Relaxed structures: SrMgAg5

The outermost plane of Ag on both faces of a (100) film of SrMgAg5 was replaced by Li, Cu or Au. The film has 14 atoms in its cell. They relaxed, at the in-plane lattice that an earlier step gave it.

A (100) film of SrMgAg5, about 7 Å thick, relaxed in PBEsol:
14
Lattice="7.1831 0 0 0 5.421 0 0 0 19.3771" pbc="T T F"
Ag 2.178 0.064 6.626
Ag 5.005 0.064 6.626
Sr 3.592 2.741 7.679
Mg 0 4.01 7.862
Ag 0 1.287 8.025
Ag 2.164 5.404 9.376
Ag 5.019 5.404 9.376
Ag 1.428 2.693 10.001
Ag 5.755 2.693 10.001
Ag 3.592 3.998 11.352
Mg 3.592 1.299 11.515
Sr 0 0.031 11.698
Ag 1.413 2.774 12.751
Ag 5.77 2.774 12.751

A (100) film of SrMgAg5, about 7 Å thick, relaxed in r2SCAN:
14
Lattice="7.1831 0 0 0 5.421 0 0 0 19.3771" pbc="T T F"
Ag 2.164 0.045 6.559
Ag 5.019 0.045 6.559
Sr 3.592 2.729 7.629
Mg 0 4.021 7.848
Ag 0 1.314 7.978
Ag 2.159 5.41 9.358
Ag 5.025 5.41 9.358
Ag 1.433 2.699 10.019
Ag 5.75 2.699 10.019
Ag 3.592 4.024 11.399
Mg 3.592 1.311 11.529
Sr 0 0.018 11.748
Ag 1.428 2.756 12.818
Ag 5.755 2.756 12.818

A (100) film of SrMgAg5, about 7 Å thick, with Li for the outermost Ag, relaxed in PBEsol:
14
Lattice="7.1831 0 0 0 5.421 0 0 0 19.1259" pbc="T T F"
Li 1.702 0.223 6.231
Li 5.481 0.223 6.231
Sr 3.592 2.702 7.807
Mg 0 3.893 7.95
Ag 0 1.246 8.02
Ag 2.211 5.343 8.985
Ag 4.972 5.343 8.985
Ag 1.381 2.633 10.141
Ag 5.802 2.633 10.141
Ag 3.592 3.956 11.106
Mg 3.592 1.182 11.176
Sr 0 5.413 11.319
Li 1.89 2.934 12.895
Li 5.293 2.934 12.895

A (100) film of SrMgAg5, about 7 Å thick, with Li for the outermost Ag, relaxed in r2SCAN:
14
Lattice="7.1831 0 0 0 5.421 0 0 0 19.1259" pbc="T T F"
Li 1.679 0.211 6.145
Li 5.504 0.211 6.145
Sr 3.592 2.699 7.755
Ag 0 1.258 7.949
Mg 0 3.897 7.917
Ag 2.204 5.348 8.981
Ag 4.98 5.348 8.981
Ag 1.388 2.638 10.145
Ag 5.795 2.638 10.145
Mg 3.592 1.187 11.209
Ag 3.592 3.969 11.177
Sr 0 5.409 11.371
Li 1.913 2.922 12.981
Li 5.27 2.922 12.981

A (100) film of SrMgAg5, about 7 Å thick, with Cu for the outermost Ag, relaxed in PBEsol:
14
Lattice="7.1831 0 0 0 5.421 0 0 0 19.1259" pbc="T T F"
Cu 2.34 0.101 6.806
Cu 4.843 0.101 6.806
Sr 3.592 2.778 7.48
Mg 0 4.005 7.688
Ag 0 1.238 7.839
Ag 2.156 5.375 9.321
Ag 5.027 5.375 9.321
Ag 1.436 2.665 9.805
Ag 5.747 2.665 9.805
Ag 3.592 3.948 11.287
Mg 3.592 1.295 11.437
Sr 0 0.067 11.646
Cu 1.251 2.812 12.319
Cu 5.932 2.812 12.319

A (100) film of SrMgAg5, about 7 Å thick, with Cu for the outermost Ag, relaxed in r2SCAN:
14
Lattice="7.1831 0 0 0 5.421 0 0 0 19.1259" pbc="T T F"
Cu 2.334 0.077 6.773
Cu 4.849 0.077 6.773
Sr 3.592 2.763 7.411
Mg 0 4.02 7.656
Ag 0 1.265 7.784
Ag 2.149 5.386 9.314
Ag 5.034 5.386 9.314
Ag 1.442 2.675 9.812
Ag 5.741 2.675 9.812
Ag 3.592 3.975 11.342
Mg 3.592 1.31 11.47
Sr 0 0.052 11.715
Cu 1.258 2.787 12.353
Cu 5.926 2.787 12.353

A (100) film of SrMgAg5, about 7 Å thick, with Au for the outermost Ag, relaxed in PBEsol:
14
Lattice="7.1831 0 0 0 5.421 0 0 0 19.1259" pbc="T T F"
Au 2.204 5.42 6.621
Au 4.979 5.42 6.621
Sr 3.592 2.715 7.394
Mg 0 4.045 7.637
Ag 0 1.308 7.866
Ag 2.144 0.033 9.362
Ag 5.039 0.033 9.362
Ag 1.447 2.743 9.764
Ag 5.736 2.743 9.764
Ag 3.592 4.018 11.26
Mg 3.592 1.334 11.489
Sr 0 0.005 11.732
Au 1.388 2.71 12.504
Au 5.795 2.71 12.504

A (100) film of SrMgAg5, about 7 Å thick, with Au for the outermost Ag, relaxed in r2SCAN:
14
Lattice="7.1831 0 0 0 5.421 0 0 0 19.1259" pbc="T T F"
Au 2.184 5.384 6.561
Au 4.999 5.384 6.561
Sr 3.592 2.686 7.32
Mg 0 4.068 7.613
Ag 0 1.352 7.822
Ag 2.135 0.05 9.35
Ag 5.048 0.05 9.35
Ag 1.457 2.76 9.776
Ag 5.726 2.76 9.776
Ag 3.592 4.063 11.304
Mg 3.592 1.358 11.513
Sr 0 5.396 11.806
Au 1.408 2.673 12.565
Au 5.775 2.673 12.565
